Relaxed structures from a DFT study of F at the asymmetric 52.2° grain boundary (3 -4 0)/(2 -11 10) (Σ75) in bcc Mo

They can include metastable forms and reference structures, such as a clean host or a free molecule. Learned potentials proposed many of the starting structures, and made any amorphous part.

The guest in the perfect crystal (1 F and 144 Mo atoms), relaxed in r2SCAN:
145
Lattice="14.3525 0 0 -3.2855 13.9714 0 -6.0522 -6.5748 11.231" pbc="T T T"
Mo 5.537 6.993 0.004
Mo 8.298 10.474 0.003
Mo -0.354 3.175 0.29
Mo 2.424 6.618 0.312
Mo 5.187 10.104 0.314
Mo 7.943 13.59 0.306
Mo 10.866 2.76 0.626
Mo -0.692 6.242 0.628
Mo 2.076 9.729 0.624
Mo 4.84 13.218 0.625
Mo 7.792 2.37 0.936
Mo 10.546 5.86 0.939
Mo -1.038 9.342 0.937
Mo 1.738 12.847 0.934
Mo 4.728 2 1.245
Mo -1.353 12.415 1.243
Mo 7.436 5.486 1.254
Mo 10.204 8.966 1.251
Mo 1.787 1.754 1.548
F 0.084 0.652 1.64
Mo 4.334 5.12 1.562
Mo 7.089 8.598 1.564
Mo 9.834 12.035 1.561
Mo 12.537 1.313 1.908
Mo 1.206 4.753 1.875
Mo 3.979 8.226 1.868
Mo 6.731 11.715 1.875
Mo 9.62 0.853 2.196
Mo -1.904 4.376 2.191
Mo 0.867 7.85 2.185
Mo 3.627 11.338 2.186
Mo 6.558 0.478 2.501
Mo 9.324 3.985 2.505
Mo -2.249 7.466 2.501
Mo 0.522 10.954 2.495
Mo 3.469 0.099 2.817
Mo 6.226 3.604 2.813
Mo 8.991 7.092 2.811
Mo -2.591 10.557 2.807
Mo 3.138 3.245 3.127
Mo 5.883 6.72 3.119
Mo 8.644 10.201 3.121
Mo 11.574 -0.66 3.444
Mo 0.383 -0.405 3.354
Mo 2.77 6.344 3.432
Mo 5.533 9.833 3.432
Mo 0 2.896 3.47
Mo 8.467 -1.029 3.749
Mo -0.346 5.97 3.745
Mo 2.421 9.457 3.744
Mo 11.212 2.482 3.76
Mo 5.357 -1.403 4.059
Mo 8.123 2.094 4.064
Mo -3.46 5.585 4.064
Mo -0.69 9.074 4.061
Mo 2.259 -1.802 4.397
Mo 5.02 1.715 4.374
Mo 7.784 5.211 4.367
Mo -3.807 8.697 4.376
Mo -0.866 -2.18 4.71
Mo 1.911 1.343 4.696
Mo 4.676 4.84 4.687
Mo 7.434 8.324 4.68
Mo 10.377 -2.531 4.995
Mo -1.219 0.963 5.01
Mo 1.553 4.458 4.991
Mo 4.32 7.953 4.976
Mo 7.265 -2.909 5.301
Mo 10.022 0.584 5.312
Mo -1.558 4.08 5.312
Mo 1.211 7.566 5.304
Mo 6.915 0.206 5.621
Mo -4.677 3.708 5.631
Mo -1.902 7.192 5.621
Mo 0.874 10.677 5.623
Mo 3.807 -0.172 5.937
Mo 6.567 3.322 5.929
Mo -5.016 6.816 5.928
Mo -2.245 10.295 5.943
Mo 3.456 2.945 6.236
Mo 6.227 6.437 6.231
Mo -5.365 9.923 6.249
Mo 0.699 -0.554 6.306
Mo 3.11 6.062 6.547
Mo 5.874 9.556 6.546
Mo -2.423 -0.924 6.559
Mo 0.348 2.566 6.569
Mo 8.818 -1.301 6.869
Mo -2.768 2.193 6.867
Mo -0.002 5.687 6.864
Mo 2.764 9.183 6.857
Mo 5.707 -1.678 7.18
Mo 8.472 1.811 7.178
Mo -3.109 5.309 7.18
Mo -0.345 8.797 7.181
Mo 2.598 -2.059 7.493
Mo 5.363 1.435 7.489
Mo -6.215 4.925 7.479
Mo -3.455 8.421 7.493
Mo -0.517 -2.434 7.807
Mo 2.248 1.058 7.81
Mo 5.017 4.541 7.789
Mo -6.566 8.048 7.792
Mo 4.664 7.672 8.049
Mo -3.631 -2.807 8.117
Mo -0.865 0.686 8.123
Mo 1.894 4.168 8.106
Mo 7.608 -3.186 8.412
Mo -3.98 0.311 8.425
Mo -1.215 3.802 8.428
Mo 1.553 7.294 8.418
Mo 4.498 -3.563 8.744
Mo 7.262 -0.068 8.735
Mo -4.322 3.426 8.742
Mo -1.558 6.916 8.735
Mo 4.153 -0.446 9.05
Mo 6.919 3.044 9.045
Mo -4.673 6.54 9.045
Mo 1.385 -3.937 9.052
Mo 6.576 6.149 9.329
Mo -1.723 -4.314 9.364
Mo 1.047 -0.821 9.379
Mo 3.804 2.668 9.358
Mo 3.449 5.768 9.643
Mo -4.837 -4.68 9.659
Mo -2.067 -1.186 9.667
Mo 0.691 2.294 9.678
Mo 6.386 -5.061 9.971
Mo -5.188 -1.567 9.982
Mo -2.421 1.926 9.985
Mo 0.347 5.411 9.982
Mo 3.278 -5.444 10.297
Mo 6.055 -1.944 10.296
Mo -5.531 1.542 10.295
Mo -2.766 5.035 10.296
Mo 0.177 -5.82 10.609
Mo 2.934 -2.318 10.606
Mo 5.708 1.16 10.606
Mo -5.877 4.653 10.605
Mo -2.928 -6.199 10.908
Mo -0.173 -2.698 10.92
Mo 2.595 0.793 10.923
Mo 5.363 4.253 10.918
Mo 5.002 7.305 10.979
Mo -3.261 -3.053 11.226

The guest in the perfect crystal (1 F and 144 Mo atoms), relaxed in r2SCAN:
145
Lattice="14.3525 0 0 -3.2855 13.9714 0 -6.0522 -6.5748 11.231" pbc="T T T"
Mo 5.545 6.999 0.002
Mo 8.299 10.477 0.004
Mo 11.044 13.914 0.001
F 1.294 2.531 0.081
Mo -0.606 3.191 0.348
Mo 2.417 6.632 0.315
Mo 5.189 10.105 0.309
Mo 7.941 13.594 0.315
Mo 10.83 2.732 0.636
Mo -0.694 6.255 0.631
Mo 2.077 9.729 0.625
Mo 4.837 13.217 0.626
Mo 7.769 2.357 0.941
Mo 10.534 5.864 0.946
Mo -1.039 9.345 0.941
Mo 1.732 12.833 0.936
Mo -1.381 12.436 1.247
Mo 4.68 1.978 1.258
Mo 7.436 5.483 1.253
Mo 10.202 8.971 1.251
Mo 4.348 5.124 1.567
Mo 7.093 8.599 1.56
Mo 9.854 12.08 1.561
Mo 1.593 1.474 1.794
Mo 12.784 1.219 1.885
Mo 1.21 4.775 1.91
Mo 3.98 8.223 1.872
Mo 6.743 11.712 1.872
Mo 9.677 0.85 2.189
Mo -1.93 4.361 2.201
Mo 0.864 7.849 2.185
Mo 3.631 11.336 2.184
Mo 6.567 0.475 2.5
Mo 9.333 3.973 2.504
Mo -2.249 7.464 2.504
Mo 0.52 10.953 2.501
Mo 3.469 0.077 2.837
Mo 6.231 3.594 2.814
Mo 8.994 7.09 2.807
Mo -2.597 10.576 2.816
Mo 3.121 3.222 3.137
Mo 5.886 6.719 3.127
Mo 8.644 10.203 3.121
Mo 0.345 -0.301 3.151
Mo 11.587 -0.652 3.435
Mo 2.763 6.337 3.431
Mo 5.531 9.832 3.416
Mo -0.009 2.842 3.45
Mo 8.475 -1.03 3.742
Mo 2.421 9.445 3.745
Mo 11.232 2.463 3.752
Mo -0.348 5.959 3.752
Mo 5.369 -1.415 4.064
Mo 8.126 2.085 4.062
Mo -3.467 5.587 4.072
Mo -0.692 9.071 4.061
Mo 2.251 -1.797 4.383
Mo 5.018 1.707 4.378
Mo 7.777 5.201 4.369
Mo -3.806 8.695 4.368
Mo -0.869 -2.169 4.69
Mo 1.909 1.325 4.747
Mo 4.666 4.824 4.676
Mo 7.437 8.316 4.671
Mo 10.37 -2.537 4.986
Mo -1.213 0.955 5
Mo 1.558 4.445 5.009
Mo 4.32 7.941 4.987
Mo 7.259 -2.91 5.297
Mo 10.028 0.577 5.309
Mo -1.558 4.072 5.307
Mo 1.208 7.565 5.304
Mo 6.917 0.201 5.62
Mo -4.671 3.69 5.619
Mo -1.898 7.187 5.62
Mo 0.865 10.676 5.621
Mo 3.808 -0.18 5.934
Mo 6.573 3.314 5.93
Mo -5.005 6.804 5.919
Mo -2.245 10.3 5.933
Mo 0.693 -0.555 6.248
Mo 6.227 6.42 6.229
Mo -5.356 9.927 6.232
Mo 3.458 2.937 6.25
Mo 3.104 6.047 6.546
Mo 5.874 9.551 6.489
Mo -2.421 -0.928 6.558
Mo 0.345 2.565 6.563
Mo 8.818 -1.307 6.852
Mo -2.77 2.19 6.866
Mo -0.005 5.681 6.868
Mo 2.763 9.173 6.858
Mo 5.708 -1.684 7.185
Mo 8.472 1.811 7.176
Mo -3.111 5.305 7.183
Mo -0.348 8.795 7.175
Mo 2.595 -2.058 7.493
Mo 5.363 1.433 7.49
Mo -6.223 4.923 7.486
Mo -3.462 8.419 7.486
Mo -0.513 -2.435 7.804
Mo 2.258 1.058 7.819
Mo 5.014 4.547 7.799
Mo -6.567 8.028 7.769
Mo -3.626 -2.801 8.099
Mo -0.857 0.694 8.107
Mo 1.901 4.173 8.119
Mo 4.659 7.647 8.084
Mo 7.596 -3.181 8.411
Mo -3.978 0.312 8.422
Mo -1.211 3.805 8.425
Mo 1.557 7.29 8.423
Mo 4.488 -3.565 8.737
Mo 7.265 -0.065 8.737
Mo -4.321 3.421 8.736
Mo -1.556 6.913 8.737
Mo 1.387 -3.941 9.049
Mo 4.144 -0.439 9.046
Mo 6.918 3.04 9.047
Mo -4.666 6.532 9.046
Mo -1.717 -4.32 9.349
Mo -4.854 -4.787 9.42
Mo 1.037 -0.819 9.36
Mo 3.805 2.672 9.364
Mo 6.573 6.132 9.358
Mo -2.051 -1.175 9.666
Mo 0.695 2.297 9.675
Mo 3.456 5.779 9.674
Mo 6.386 -5.078 9.977
Mo -5.196 -1.521 9.962
Mo -2.418 1.923 9.983
Mo 0.344 5.408 9.985
Mo 3.283 -5.449 10.296
Mo 6.024 -1.936 10.297
Mo -5.534 1.547 10.299
Mo -2.766 5.034 10.296
Mo 0.182 -5.82 10.606
Mo 2.949 -2.326 10.607
Mo 5.704 1.165 10.61
Mo -5.88 4.646 10.608
Mo -2.909 -6.251 10.914
Mo -0.114 -2.696 10.916
Mo 2.594 0.79 10.925
Mo 5.362 4.271 10.922
Mo -3.055 -2.942 11.219

The guest in the perfect crystal (1 F and 143 Mo atoms), relaxed in r2SCAN:
144
Lattice="14.3525 0 0 -3.2855 13.9714 0 -6.0522 -6.5748 11.231" pbc="T T T"
Mo 2.752 3.494 0.003
Mo 5.528 6.988 0.003
Mo 8.296 10.485 0.004
Mo -0.377 3.122 0.316
Mo 2.414 6.613 0.314
Mo 5.181 10.104 0.314
Mo 7.995 13.601 0.309
Mo 10.892 2.735 0.628
Mo -0.698 6.232 0.625
Mo 2.066 9.732 0.626
Mo 4.85 13.22 0.625
Mo 7.776 2.364 0.939
Mo 10.539 5.856 0.939
Mo -1.044 9.341 0.938
Mo 1.722 12.846 0.935
Mo 4.659 1.985 1.246
Mo 7.429 5.48 1.251
Mo 10.194 8.964 1.251
Mo -1.418 12.424 1.285
Mo 1.515 1.641 1.607
Mo 4.316 5.099 1.56
Mo 7.086 8.6 1.561
Mo 9.862 12.089 1.562
Mo -1.551 1.234 1.877
Mo 1.203 4.737 1.877
Mo 3.973 8.219 1.872
Mo 6.741 11.715 1.873
Mo 9.68 0.855 2.183
Mo -1.91 4.358 2.19
Mo 0.858 7.849 2.187
Mo 3.627 11.335 2.187
Mo 6.568 0.48 2.496
Mo 9.336 3.971 2.494
Mo -2.255 7.467 2.503
Mo 0.502 10.965 2.494
Mo 3.444 0.101 2.814
Mo 6.219 3.597 2.813
Mo 8.984 7.094 2.815
Mo -2.595 10.587 2.808
Mo 0.317 -0.277 3.136
Mo 3.096 3.211 3.115
Mo 5.872 6.714 3.122
Mo 8.651 10.218 3.115
Mo 11.581 -0.648 3.428
Mo -0.001 2.84 3.429
Mo 2.761 6.33 3.435
Mo 5.535 9.832 3.431
Mo 8.467 -1.027 3.746
Mo -3.105 2.459 3.736
Mo -0.351 5.96 3.749
Mo 2.421 9.452 3.746
Mo 5.352 -1.401 4.052
Mo 8.132 2.089 4.055
Mo -3.464 5.575 4.06
Mo -0.697 9.078 4.059
Mo 2.243 -1.78 4.378
Mo 5.01 1.71 4.363
Mo 7.778 5.202 4.373
Mo -3.808 8.698 4.371
Mo -0.871 -2.158 4.691
Mo 1.898 1.336 4.692
Mo 4.665 4.828 4.682
Mo 7.427 8.32 4.683
Mo 10.373 -2.53 4.995
Mo -1.217 0.961 5.006
Mo 1.548 4.451 4.999
Mo 4.314 7.948 4.994
Mo 7.258 -2.906 5.306
Mo 10.029 0.583 5.3
Mo -1.563 4.076 5.307
Mo 1.203 7.567 5.306
Mo 4.145 -3.287 5.619
Mo 6.916 0.211 5.615
Mo 9.677 3.701 5.618
Mo -1.909 7.191 5.621
Mo 3.801 -0.171 5.93
Mo 6.563 3.325 5.932
Mo -5.022 6.818 5.935
Mo -2.255 10.306 5.93
Mo 0.69 -0.55 6.243
Mo 3.451 2.947 6.238
Mo 6.219 6.439 6.23
Mo -5.371 9.931 6.242
Mo 3.108 6.063 6.545
Mo 5.871 9.555 6.542
Mo -2.425 -0.922 6.554
Mo 0.338 2.569 6.554
Mo 8.812 -1.301 6.865
Mo -2.776 2.195 6.861
Mo -0.001 5.689 6.871
Mo 2.757 9.18 6.86
Mo 5.7 -1.678 7.175
Mo 8.466 1.821 7.176
Mo -3.118 5.308 7.176
Mo -0.346 8.8 7.182
Mo 2.586 -2.05 7.489
Mo 5.352 1.439 7.486
Mo 8.11 4.937 7.497
Mo -3.462 8.425 7.491
Mo -0.53 -2.429 7.801
Mo 2.239 1.069 7.803
Mo 5.014 4.558 7.806
Mo -6.585 8.047 7.804
Mo -3.65 -2.816 8.119
Mo -0.872 0.687 8.115
Mo 1.91 4.19 8.122
Mo 4.638 7.669 8.106
Mo 7.606 -3.187 8.428
Mo -3.983 0.307 8.423
Mo -1.208 3.805 8.426
Mo 1.553 7.295 8.43
Mo 4.505 -3.57 8.746
Mo 7.255 -0.068 8.735
Mo -4.327 3.43 8.741
Mo -1.562 6.918 8.738
Mo 1.386 -3.936 9.049
Mo 4.143 -0.451 9.048
Mo 6.913 3.041 9.049
Mo -4.68 6.544 9.053
Mo 6.527 6.13 9.323
Mo -1.736 -4.316 9.363
Mo 1.03 -0.821 9.362
Mo 3.799 2.662 9.359
Mo -4.889 -4.652 9.643
Mo -2.084 -1.201 9.674
Mo 0.689 2.3 9.677
Mo 3.461 5.787 9.672
Mo 6.406 -5.067 9.987
Mo -5.197 -1.563 9.988
Mo -2.423 1.918 9.983
Mo 0.342 5.414 9.989
Mo 3.289 -5.446 10.299
Mo 6.043 -1.944 10.297
Mo -5.54 1.543 10.298
Mo -2.771 5.036 10.298
Mo 0.19 -5.817 10.608
Mo 2.937 -2.332 10.61
Mo 5.7 1.167 10.611
Mo -5.895 4.657 10.609
Mo -2.858 -6.187 10.915
Mo -0.178 -2.705 10.922
Mo 2.586 0.785 10.922
Mo 5.331 4.268 10.925
F -4.993 -6.452 11.13
